Relaxed crystal structures

SrTaO2N (Pmc21), relaxed in r2SCANh:
{"group": "Pmc2_1", "cell": {"a": 7.921, "b": 5.759, "c": 5.747}, "sites": [["Sr", "2a", 0, 0.7389, 0.008], ["Sr", "2b", 0.5, 0.7404, 0.9994], ["Ta", "4c", 0.2521, 0.233, 0.0021], ["N", "4c", 0.2699, 0.9933, 0.2659], ["O", "4c", 0.2303, 0.4912, 0.2913], ["O", "2a", 0, 0.2253, 0.0286], ["O", "2b", 0.5, 0.3026, 0.0313]]}

SrCu2O2 (I41/amd), relaxed in r2SCANh:
{"group": "I4_1/amd", "origin": 2, "cell": {"a": 5.45, "c": 9.795}, "sites": [["Sr", "4a", 0, 0.75, 0.125], ["Cu", "8d", 0, 0, 0.5], ["O", "8e", 0, 0.25, 0.625]]}

Sr2BiScO6 (P21/c), relaxed in r2SCANh:
{"group": "P2_1/n", "cell": {"a": 5.766, "b": 5.808, "c": 8.17, "beta": 89.99}, "sites": [["Sr", "4e", 0.9929, 0.0323, 0.2499], ["Sc", "2c", 0.5, 0, 0.5], ["Bi", "2b", 0.5, 0, 0], ["O", "4e", 0.0737, 0.4815, 0.2508], ["O", "4e", 0.7131, 0.2845, 0.0392], ["O", "4e", 0.7155, 0.2857, 0.461]]}

SrNbO2N (Pmc21), relaxed in r2SCANh:
{"group": "Pmc2_1", "cell": {"a": 7.912, "b": 5.787, "c": 5.811}, "sites": [["Sr", "2a", 0, 0.7433, 0.008], ["Sr", "2b", 0.5, 0.7376, 0.9956], ["Nb", "4c", 0.2521, 0.2333, 0.9989], ["N", "4c", 0.2721, 0.9855, 0.2716], ["O", "4c", 0.2285, 0.4882, 0.3118], ["O", "2a", 0, 0.2133, 0.0446], ["O", "2b", 0.5, 0.3026, 0.0484]]}

Sr2TaO3N (Cmcm), relaxed in r2SCANh:
{"group": "Cmcm", "cell": {"a": 12.48, "b": 5.766, "c": 5.707}, "sites": [["Sr", "8g", 0.1444, 0.2299, 0.25], ["Ta", "4c", 0, 0.7318, 0.25], ["O", "4a", 0, 0, 0], ["O", "8g", 0.1603, 0.775, 0.25], ["N", "4b", 0, 0.5, 0]]}

Sr2NbO3N (Cmc21), relaxed in r2SCANh:
{"group": "Cmc2_1", "cell": {"a": 12.453, "b": 5.791, "c": 5.73}, "sites": [["Sr", "8b", 0.3557, 0.2265, 0.002], ["Nb", "4a", 0, 0.2307, -0.0022], ["N", "4a", 0, 1.0015, 0.2685], ["O", "4a", 0, 0.5028, 0.27], ["O", "8b", 0.1606, 0.2738, 0.024]]}

Sr2NbO3N (Cmc21), relaxed in HSE06:
{"group": "Cmc2_1", "cell": {"a": 12.408, "b": 5.802, "c": 5.743}, "sites": [["Sr", "8b", 0.3559, 0.2254, 0.002], ["Nb", "4a", 0, 0.2304, 0.9986], ["N", "4a", 0, 0.001, 0.2716], ["O", "4a", 0, 0.5044, 0.2734], ["O", "8b", 0.1602, 0.2743, 0.0295]]}

Sr2NbO3N (Aem2), relaxed in r2SCANh:
{"group": "Aem2", "cell": {"a": 5.774, "b": 12.506, "c": 5.726}, "sites": [["Sr", "8d", 0.2692, 0.6059, 0.002], ["Nb", "4c", 0.2316, 0.25, 0.9974], ["N", "4c", -0.0007, 0.25, 0.2663], ["O", "4c", 0.4997, 0.25, 0.2723], ["O", "8d", 0.2705, 0.4103, 0.0236]]}

Sr2NbO3N (I4mm), relaxed in r2SCANh:
{"group": "I4mm", "cell": {"a": 3.972, "c": 13.085}, "sites": [["Sr", "2a", 0, 0, 0.362], ["Sr", "2a", 0, 0, 0.664], ["Nb", "2a", 0, 0, 0.0182], ["N", "2a", 0, 0, 0.1603], ["O", "2a", 0, 0, 0.8453], ["O", "4b", 0, 0.5, 0.0015]]}

Sr2NbO3N (P21), relaxed in r2SCANh:
{"group": "P2_1", "cell": {"a": 5.777, "b": 5.755, "c": 6.848, "beta": 114.93}, "sites": [["Sr", "2a", 0.0825, 0, 0.2121], ["Sr", "2a", 0.3716, 0.9799, 0.79], ["Nb", "2a", 0.2691, 0.4984, 0.4982], ["O", "2a", 0.009, 0.2268, 0.5199], ["O", "2a", 0.0667, 0.4476, 0.1787], ["O", "2a", 0.3874, 0.5138, 0.8203], ["N", "2a", 0.4924, 0.7293, 0.4814]]}
